Relaxed structures: Ia-3 Y2O3(110) on R-3 MgTiO3(10-14)

1 cell of Y2O3(110) on 2 of MgTiO3(10-14), with [1-11] along [3-2-1-1]; the film is strained by −0.8% and −4.7% in the plane and +2.8% along its normal. The learned potential PET-MAD placed the film on the substrate, for up to three pairs of terminations. DFT then relaxed up to 6 Å on each side of the interface, with the rest of the substrate held and the rest of the film rigid, and the same atoms of each slab alone.

The interface (28 Mg, 144 O, 28 Ti and 40 Y atoms), relaxed in r2SCAN+rVV10:
240
Lattice="5.0446 7.4233 0 -5.0446 7.4233 0 0 0 51.2" pbc="T T F"
O -3.534 7.556 6.84
O 1.511 7.556 6.84
O 0.624 4.9 7.514
O -0.811 8.598 7.489
O 4.233 8.598 7.489
O 0.624 12.323 7.514
Ti 0.158 6.671 7.816
Ti 0.158 14.094 7.816
Mg 0.089 2.909 7.958
Mg 0.089 10.332 7.958
Ti -2.441 8.147 8.137
Ti 2.603 8.147 8.137
Mg -2.629 4.56 8.401
Mg 2.415 4.56 8.401
O -1.656 6.304 8.454
O 3.389 6.304 8.454
O -3.114 9.949 8.512
O 1.931 9.949 8.512
O -4.042 7.198 9.338
O 1.003 7.198 9.338
O -0.987 3.638 9.481
O -0.987 11.061 9.481
O -1.808 8.381 10.214
O 3.237 8.381 10.214
O 1.683 4.57 10.284
O 1.683 11.993 10.284
Mg -2.502 6.423 10.53
Mg 2.542 6.423 10.53
Ti -2.502 10.054 10.523
Ti 2.542 10.054 10.523
Mg 0.012 0.454 10.975
Ti 0.001 4.191 10.977
Mg 0.012 7.877 10.975
Ti 0.001 11.615 10.977
O 0.852 2.289 11.241
O 0.852 9.713 11.241
O -0.697 5.884 11.301
O -0.697 13.307 11.301
O -1.529 3.225 12.013
O -1.529 10.649 12.013
O -3.506 7.025 12.195
O 1.538 7.025 12.195
O 0.697 4.377 12.93
O -0.842 7.972 12.943
O 4.203 7.972 12.943
O 0.697 11.8 12.93
Mg 0 2.377 13.245
Mg 0 9.8 13.245
Ti 0 6.082 13.254
Ti 0 13.505 13.254
Mg -2.522 3.886 13.684
Mg 2.522 3.886 13.684
Ti -2.522 7.605 13.675
Ti 2.522 7.605 13.675
O -1.681 5.714 13.986
O 3.364 5.715 13.986
O -3.219 9.309 13.999
O 1.826 9.309 13.999
O -4.061 6.661 14.734
O 0.984 6.661 14.734
O -0.984 3.03 14.903
O -0.984 10.453 14.903
O -1.826 7.805 15.638
O 3.219 7.805 15.638
O 1.681 3.977 15.651
O 1.681 11.4 15.651
Mg -2.522 5.805 15.953
Mg 2.522 5.805 15.953
Ti -2.522 9.51 15.962
Ti 2.522 9.51 15.962
Ti 0 3.61 16.383
Mg 0 7.314 16.392
Ti 0 11.033 16.383
Mg 0 14.738 16.392
O 0.842 1.719 16.694
O -0.697 5.314 16.707
O 0.842 9.143 16.694
O -0.697 12.737 16.707
O -1.538 2.666 17.442
O -1.538 10.089 17.442
O -3.506 6.458 17.611
O 1.538 6.458 17.611
O 0.697 3.81 18.346
O 0.697 11.233 18.346
O -0.842 7.405 18.359
O 4.203 7.405 18.359
Mg 0 1.81 18.661
Ti 0 5.515 18.67
Mg 0 9.233 18.661
Ti 0 12.938 18.67
Ti -2.522 7.038 19.091
Ti 2.522 7.038 19.091
Mg -2.522 10.742 19.1
Mg 2.522 10.742 19.1
O -1.68 5.147 19.402
O 3.364 5.147 19.402
O -3.219 8.742 19.415
O 1.826 8.742 19.415
O -4.038 6.066 20.131
O 0.981 6.106 20.147
O -1.019 2.461 20.337
O -0.989 9.877 20.356
O 1.669 3.427 21.059
O -1.827 7.239 21.069
O 3.205 7.243 21.077
O 1.65 10.832 21.111
Mg -2.555 5.26 21.44
Mg 2.476 5.265 21.435
Ti -2.495 8.936 21.399
Ti 2.508 8.94 21.427
Ti 0.018 3.063 21.749
Mg -0.002 14.119 21.694
Mg 0.004 6.784 21.807
Ti -0.01 10.453 21.836
O -4.252 8.538 21.938
O -0.693 4.769 22.046
O 0.806 8.597 22.143
O -0.725 12.185 22.11
O -1.611 9.497 22.902
O 3.442 9.468 22.927
O -3.603 5.911 23.084
O 1.507 5.941 23.085
Mg 0.081 1.172 23.713
O 0.631 3.166 23.723
Ti -0.062 4.956 23.939
O -0.988 6.84 23.915
O 0.647 10.643 23.852
Ti -0.034 12.419 23.993
O 4.072 6.942 24.076
Mg -0.141 8.716 24.092
Mg 2.437 10.003 24.742
O -1.658 4.416 24.774
Ti -2.604 6.408 24.837
Ti 2.387 6.389 24.809
O -1.686 11.916 24.798
O -3.523 8.061 24.953
Mg -2.756 10.07 25.017
O 1.495 8.042 25.098
O 0.86 5.375 25.457
O 0.818 12.871 25.596
O -1.065 9.53 26.236
Y -0.204 0.571 26.577
O -1.898 6.369 26.573
O 1.066 2.63 26.727
O 3.298 6.351 26.745
O 3.305 9.631 26.673
Y -0.522 4.157 26.839
Y -0.627 11.67 26.85
Y -0.016 7.608 27.012
O 0.448 5.712 27.904
O 0.984 11.699 28.364
O -4.29 7.705 28.469
Y -2.766 9.524 28.453
Y -2.66 6.04 28.695
O 1.387 8.08 28.668
Y 2.271 6.059 28.797
O -1.736 11.46 28.755
Y 2.319 9.977 28.926
O -1.36 4.249 28.988
O -1.399 7.904 28.95
Y -0.176 11.849 30.386
O 1.402 2.414 30.47
O 0.87 5.856 30.627
O 3.655 6.333 30.585
Y 0.097 7.911 30.632
Y 0.141 0.477 30.66
O -3.61 5.972 30.747
O 3.622 9.432 30.733
O 0.9 9.985 30.767
Y -0.218 3.972 30.885
Y 2.349 5.827 32.314
O -1.421 7.962 32.252
O -1.23 11.469 32.34
O -1.749 4.329 32.499
O 1.347 7.759 32.634
Y -2.722 9.757 32.569
Y 2.321 9.756 32.567
Y -2.749 6.262 32.821
O -4.215 8.042 32.797
O 1.019 4.126 32.883
Y -0.2 8.124 34.23
O -1.29 2.115 34.345
O 3.247 6.131 34.355
O 1.013 10.059 34.389
Y -0.512 4.187 34.491
Y -0.551 11.608 34.493
O -1.295 6.261 34.637
O -1.801 9.663 34.63
O 1.014 13.156 34.592
Y 4.848 7.674 34.751
O 1.017 4.251 36.1
O 0.827 7.76 36.186
Y 2.299 9.537 36.159
O -3.701 8.043 36.347
Y -2.723 6.046 36.415
Y 2.323 6.045 36.415
O -1.748 4.047 36.483
O -1.23 11.754 36.643
O 3.625 7.838 36.729
Y -2.7 9.976 36.669
Y -0.204 4.417 38.078
O -1.416 6.356 38.237
O 1.401 9.847 38.2
O 0.893 13.251 38.193
Y 0.11 0.479 38.338
Y 0.152 7.904 38.337
O -1.414 9.452 38.439
O 0.888 2.551 38.484
O 1.394 5.958 38.474
Y -0.2 11.387 38.599
O 3.616 7.958 39.933
O -1.214 4.063 40.045
Y -2.688 5.827 40.02
Y 2.323 9.768 40.247
O -1.755 11.748 40.192
O -3.694 7.756 40.318
Y -2.71 9.748 40.254
Y 2.296 6.273 40.482
O 0.821 8.051 40.508
O 1.009 11.551 40.584
Y -0.165 0.708 41.926
O 1.018 2.63 42.044
O -1.774 6.141 42.065
O -1.303 9.517 42.069
Y -0.503 4.21 42.216
Y -0.516 11.572 42.246
O 1.06 5.786 42.326
O 3.775 6.245 42.293
O 3.249 9.697 42.293
Y -0.139 7.716 42.598
O -4.212 7.729 43.822
Y -2.728 9.467 43.81
O 1.045 11.63 43.757
Y 2.439 6.067 43.94
Y -2.709 6.082 44.025
O 1.554 8.053 44.108
O -2.001 11.475 44.134
Y 2.376 10.083 44.207
O -1.238 4.295 44.308
O -1.457 7.815 44.355

The strained slab of Ia-3 Y2O3(110) alone (60 O and 40 Y atoms), relaxed in r2SCAN+rVV10:
100
Lattice="5.0446 7.4233 0 -5.0446 7.4233 0 0 0 30.72" pbc="T T F"
Y -0.342 0.815 6.548
O -1.863 6.084 6.53
O 0.916 2.59 6.58
O -1.078 9.577 6.552
Y -0.599 4.221 6.734
O 3.861 6.239 6.733
O 3.206 9.683 6.814
Y -0.533 11.611 6.791
O 0.894 5.734 6.91
Y -0.28 7.603 6.965
Y -2.758 9.56 8.21
O 0.989 11.676 8.246
O -4.281 7.8 8.345
Y -2.773 6.06 8.53
Y 2.312 6.09 8.485
O 1.313 8.054 8.514
O -1.739 11.495 8.592
O -1.277 4.342 8.811
O -1.448 7.817 8.846
Y 2.306 9.971 8.828
O 1.414 2.445 10.318
O 0.888 5.838 10.332
Y -0.226 11.864 10.255
O 3.623 6.367 10.39
Y 0.137 0.501 10.498
Y 0.091 7.897 10.484
O -3.671 5.963 10.621
O 3.616 9.463 10.584
O 0.857 9.985 10.638
Y -0.203 3.978 10.736
O -1.438 7.978 12.088
Y 2.332 5.843 12.151
O -1.247 11.485 12.177
O -1.765 4.345 12.336
Y -2.739 9.773 12.405
Y 2.304 9.772 12.404
O 1.331 7.775 12.471
O -4.232 8.058 12.633
O 1.002 4.142 12.719
Y -2.765 6.278 12.657
Y -0.216 8.14 14.067
O -1.307 2.131 14.181
O 3.23 6.148 14.191
O 0.997 10.075 14.226
Y -0.528 4.203 14.327
Y -0.568 11.624 14.329
O 0.997 13.172 14.429
O -1.312 6.277 14.473
O -1.818 9.679 14.467
Y 4.831 7.69 14.587
O 1 4.267 15.936
O 0.81 7.776 16.023
Y 2.283 9.553 15.996
O -3.718 8.059 16.183
O -1.764 4.063 16.32
Y -2.74 6.062 16.251
Y 2.306 6.061 16.251
Y -2.717 9.992 16.505
O -1.246 11.77 16.479
O 3.609 7.854 16.565
Y -0.221 4.433 17.914
O 1.385 9.863 18.037
O 0.876 13.267 18.029
O -1.432 6.372 18.073
Y 0.094 0.495 18.174
Y 0.136 7.92 18.174
O 0.872 2.567 18.321
O 1.378 5.974 18.311
O -1.43 9.468 18.275
Y -0.217 11.403 18.435
O 3.6 7.974 19.77
O -1.231 4.079 19.881
Y -2.705 5.843 19.857
O -1.771 11.764 20.028
Y -2.726 9.764 20.09
Y 2.306 9.784 20.083
O -3.71 7.772 20.154
Y 2.279 6.289 20.318
O 0.804 8.067 20.344
O 0.992 11.567 20.42
Y -0.182 0.724 21.763
O 1.001 2.646 21.88
O -1.79 6.157 21.901
O -1.32 9.533 21.905
Y -0.52 4.226 22.053
O 3.759 6.261 22.13
O 3.232 9.713 22.129
Y -0.533 11.588 22.082
O 1.043 5.802 22.163
Y -0.155 7.733 22.434
Y -2.744 9.483 23.646
O 1.029 11.646 23.593
O -4.228 7.746 23.658
Y 2.423 6.083 23.776
Y -2.726 6.098 23.861
O 1.537 8.069 23.944
Y 2.36 10.099 24.043
O -2.018 11.491 23.971
O -1.254 4.311 24.145
O -1.473 7.831 24.191

The interface (28 Mg, 144 O, 28 Ti and 40 Y atoms), relaxed in r2SCAN+rVV10:
240
Lattice="5.0446 7.4233 0 -5.0446 7.4233 0 0 0 51.2" pbc="T T F"
O -3.534 7.556 6.81
O 1.511 7.556 6.81
O 0.624 4.9 7.485
O -0.811 8.598 7.46
O 4.233 8.598 7.46
O 0.624 12.323 7.485
Ti 0.158 6.671 7.786
Ti 0.158 14.094 7.786
Mg 0.089 2.909 7.928
Mg 0.089 10.332 7.928
Ti -2.441 8.147 8.108
Ti 2.603 8.147 8.108
Mg -2.629 4.56 8.372
Mg 2.415 4.56 8.372
O -1.656 6.304 8.424
O 3.389 6.304 8.424
O -3.114 9.949 8.483
O 1.931 9.949 8.483
O -4.042 7.198 9.308
O 1.003 7.198 9.308
O -0.987 3.638 9.452
O -0.987 11.061 9.452
O -1.808 8.381 10.184
O 3.237 8.381 10.184
O 1.683 4.57 10.255
O 1.683 11.993 10.255
Mg -2.502 6.423 10.501
Mg 2.542 6.423 10.501
Ti -2.502 10.054 10.494
Ti 2.542 10.054 10.494
Mg 0.012 0.454 10.945
Ti 0.001 4.191 10.948
Mg 0.012 7.877 10.945
Ti 0.001 11.615 10.948
O 0.852 2.289 11.211
O 0.852 9.713 11.211
O -0.697 5.884 11.272
O -0.697 13.307 11.272
O -1.529 3.225 11.983
O -1.529 10.649 11.983
O -3.506 7.025 12.165
O 1.538 7.025 12.165
O 0.697 4.377 12.9
O -0.842 7.972 12.913
O 4.203 7.972 12.913
O 0.697 11.8 12.9
Mg 0 2.377 13.216
Ti 0 6.082 13.224
Mg 0 9.8 13.216
Ti 0 13.505 13.224
Ti -2.522 7.605 13.645
Ti 2.522 7.605 13.645
Mg -2.522 3.886 13.654
Mg 2.522 3.886 13.654
O -1.681 5.714 13.957
O 3.364 5.715 13.957
O -3.219 9.309 13.97
O 1.826 9.309 13.97
O -4.061 6.661 14.704
O 0.984 6.661 14.704
O -0.984 3.03 14.873
O -0.984 10.453 14.873
O 1.681 3.977 15.621
O -1.826 7.805 15.608
O 3.219 7.805 15.608
O 1.681 11.4 15.621
Mg -2.522 5.805 15.924
Mg 2.522 5.805 15.924
Ti -2.522 9.51 15.932
Ti 2.522 9.51 15.932
Ti 0 3.61 16.354
Mg 0 7.314 16.362
Ti 0 11.033 16.354
Mg 0 14.738 16.362
O 0.842 1.719 16.665
O -0.697 5.314 16.678
O 0.842 9.143 16.665
O -0.697 12.737 16.678
O -1.538 2.666 17.413
O -1.538 10.089 17.413
O -3.506 6.458 17.581
O 1.538 6.458 17.581
O 0.697 3.81 18.316
O -0.842 7.405 18.329
O 4.203 7.405 18.329
O 0.697 11.233 18.316
Mg 0 1.81 18.632
Ti 0 5.515 18.64
Mg 0 9.233 18.632
Ti 0 12.938 18.64
Ti -2.522 7.038 19.062
Ti 2.522 7.038 19.062
Mg -2.522 10.742 19.07
Mg 2.522 10.742 19.07
O -1.68 5.147 19.373
O 3.364 5.147 19.373
O -3.219 8.742 19.386
O 1.826 8.742 19.386
O -4.065 6.083 20.129
O 1.007 6.062 20.1
O -0.993 2.473 20.3
O -1.007 9.898 20.274
O 3.206 7.225 21.035
O 1.644 3.416 21.1
O -1.844 7.226 21.054
O 1.66 10.844 21.062
Ti -2.525 8.947 21.388
Ti 2.538 8.944 21.361
Mg -2.603 5.273 21.456
Mg 2.456 5.28 21.466
Mg 0.012 6.744 21.623
Ti -0.025 10.453 21.735
Ti -0.034 3.032 21.788
Mg -0.025 14.137 21.751
O 0.807 8.551 21.965
O -0.749 4.793 22.099
O -4.237 8.552 22.059
O -0.735 12.164 22.112
O 3.496 9.448 22.805
O -1.501 9.455 22.778
O 1.364 6.035 23.087
O -3.602 5.967 23.171
O 0.533 3.209 23.778
Mg 0.118 8.615 23.79
O 0.659 10.595 23.754
Mg -0.048 1.143 23.858
Ti -0.096 5.015 23.946
O 3.997 6.77 23.929
Ti -0.071 12.326 24.005
O -1.016 7.1 24.378
O -1.64 4.625 24.876
Ti 2.436 6.502 24.949
Ti -2.742 6.515 24.955
O -1.57 11.743 25.028
O 1.542 8.084 25.119
Mg 1.839 3.193 25.261
O -3.774 8.092 25.257
Mg 1.987 10.457 25.318
O 1.041 5.192 25.456
O 0.933 12.621 25.569
O -1.706 2.666 26.719
O 3.4 6.607 26.689
O -2.05 6.455 26.761
Y -0.344 7.964 26.779
O 0.505 10.047 26.917
Y -0.496 4.563 26.997
O 1.087 2.883 27.114
Y -0.57 11.982 27.073
Y -0.351 1.033 27.172
O 0.52 6.414 27.814
Y 2.049 10.332 28.604
O -1.376 8.451 28.737
O -1.936 11.827 28.803
O 0.818 12.315 28.795
Y -2.629 6.447 28.904
Y 2.326 6.463 28.937
O -1.447 4.459 29.032
O -4.197 7.994 28.977
O 3.199 8.482 29.004
Y -2.997 9.934 29.136
O 0.859 6.507 30.598
O 1.048 10.002 30.588
Y -0.435 11.791 30.592
O 0.514 2.875 30.744
Y -0.462 0.88 30.824
Y -0.457 8.299 30.817
O 3.623 6.307 30.907
O -1.958 6.588 31.041
Y -0.484 4.805 31.075
O -1.765 10.092 31.133
Y 2.07 6.671 32.492
O -4.071 8.082 32.607
O 0.464 12.101 32.614
O 3.281 8.611 32.651
Y 1.755 2.733 32.752
Y 1.713 10.159 32.751
O -1.765 4.283 32.853
O 0.977 4.806 32.898
O 0.471 8.213 32.888
Y -2.978 6.218 33.013
O 3.096 6.301 34.448
Y 4.562 8.081 34.422
O -1.758 10.216 34.36
O -1.43 6.583 34.607
O 0.518 2.59 34.742
Y -0.455 4.587 34.675
Y -0.457 12.011 34.677
Y -0.43 8.517 34.928
O 1.036 10.296 34.904
O -4.198 6.38 34.991
Y -2.979 10.378 36.338
O -1.889 4.37 36.453
O 0.852 4.891 36.497
O 3.663 8.386 36.463
Y -2.667 6.442 36.599
Y 2.417 6.439 36.601
O 0.852 7.987 36.7
O -1.883 8.515 36.744
O -1.378 11.918 36.738
Y 2.063 9.928 36.859
O -4.196 6.505 38.208
O 1.039 2.591 38.294
Y -0.434 4.368 38.267
Y -0.457 0.876 38.522
Y -0.456 8.3 38.523
O 0.522 10.298 38.454
O -1.431 6.301 38.591
O -1.76 2.67 38.836
O 3.096 6.585 38.751
Y -0.478 12.231 38.777
Y -2.991 6.668 40.193
O 0.474 4.684 40.302
O 0.994 8.088 40.286
O -1.766 8.61 40.338
Y 1.711 2.727 40.428
Y 1.763 10.172 40.447
O -1.77 11.706 40.537
O 0.437 0.783 40.608
O 0.964 12.229 40.592
Y 2.074 6.211 40.673
O -1.744 2.826 42.084
O -1.926 6.311 42.123
Y -0.462 8.105 42.102
O 3.59 6.575 42.334
Y -0.426 4.59 42.4
O 0.538 10.019 42.416
Y -0.46 11.984 42.446
O 1.095 2.851 42.587
Y -0.432 1.083 42.724
O 0.855 6.399 42.678
Y 2.135 10.467 43.973
O 0.956 12.337 44.02
Y 2.375 6.457 44.14
O -1.349 8.387 44.111
Y -2.599 6.431 44.201
O -2 11.833 44.201
O -1.33 4.567 44.396
O -4.114 8.064 44.363
O 2.932 8.489 44.382
Y -2.848 9.831 44.395

The strained slab of Ia-3 Y2O3(110) alone (60 O and 40 Y atoms), relaxed in r2SCAN+rVV10:
100
Lattice="5.0446 7.4233 0 -5.0446 7.4233 0 0 0 30.72" pbc="T T F"
O -1.715 2.826 6.528
O -1.926 6.328 6.585
Y -0.505 7.974 6.691
O 3.886 6.58 6.755
O 0.311 9.999 6.786
Y -0.458 4.553 6.872
Y -0.572 11.986 6.947
Y -0.449 1.167 7.082
O 1.039 2.9 7.063
O 0.823 6.428 7.143
Y 2.01 10.342 8.288
O -1.382 8.347 8.595
O -1.906 11.808 8.591
O 0.808 12.268 8.559
Y -2.673 6.42 8.674
Y 2.39 6.48 8.652
O -1.407 4.49 8.829
O -4.193 8.003 8.842
O 3.17 8.539 8.815
Y -3.006 9.915 8.964
O 0.861 6.504 10.304
O 1.043 10.003 10.378
Y -0.427 11.777 10.401
Y -0.466 0.884 10.634
O 0.518 2.879 10.563
Y -0.453 8.286 10.642
O 3.623 6.305 10.689
O -1.964 6.569 10.843
Y -0.487 4.808 10.869
O -1.752 10.092 10.947
Y 2.071 6.667 12.287
O -4.07 8.077 12.402
O 3.282 8.606 12.446
O 0.465 12.096 12.41
Y 1.757 2.728 12.547
Y 1.715 10.154 12.546
O -1.764 4.278 12.648
O 0.978 4.801 12.694
O 0.473 8.208 12.683
Y -2.977 6.213 12.808
O 3.097 6.296 14.243
Y 4.563 8.076 14.217
O -1.757 10.211 14.155
O -1.429 6.578 14.402
O 0.519 2.585 14.537
Y -0.454 4.582 14.47
Y -0.456 12.006 14.472
Y -0.429 8.512 14.723
O 1.037 10.291 14.699
O -4.197 6.375 14.786
Y -2.978 10.373 16.133
O -1.888 4.365 16.248
O 0.854 4.886 16.292
O 3.665 8.381 16.258
Y -2.666 6.437 16.394
Y 2.418 6.434 16.396
O 0.853 7.982 16.495
O -1.882 8.511 16.539
O -1.377 11.913 16.533
Y 2.064 9.924 16.654
O -4.195 6.5 18.003
O 1.04 2.586 18.089
Y -0.432 4.363 18.062
O 0.523 10.293 18.249
Y -0.456 0.871 18.318
Y -0.454 8.296 18.318
O -1.43 6.297 18.386
O 3.097 6.58 18.546
O -1.758 2.665 18.632
Y -0.477 12.226 18.572
Y -2.99 6.663 19.988
O 0.475 4.679 20.097
O 0.995 8.083 20.082
O -1.765 8.605 20.133
Y 1.712 2.722 20.223
Y 1.764 10.167 20.242
O -1.769 11.701 20.332
O 0.438 0.778 20.404
O 0.965 12.224 20.387
Y 2.075 6.206 20.468
O -1.743 2.821 21.88
O -1.925 6.307 21.918
Y -0.461 8.1 21.898
O 3.591 6.571 22.129
Y -0.425 4.585 22.196
O 0.54 10.014 22.211
Y -0.459 11.979 22.241
O 1.096 2.846 22.382
Y -0.431 1.078 22.52
O 0.856 6.394 22.473
Y 2.136 10.462 23.768
O 0.957 12.332 23.816
Y 2.376 6.452 23.935
O -1.348 8.382 23.907
Y -2.597 6.426 23.997
O -1.999 11.828 23.996
O -1.328 4.562 24.191
O -4.112 8.059 24.158
O 2.933 8.484 24.177
Y -2.846 9.826 24.19
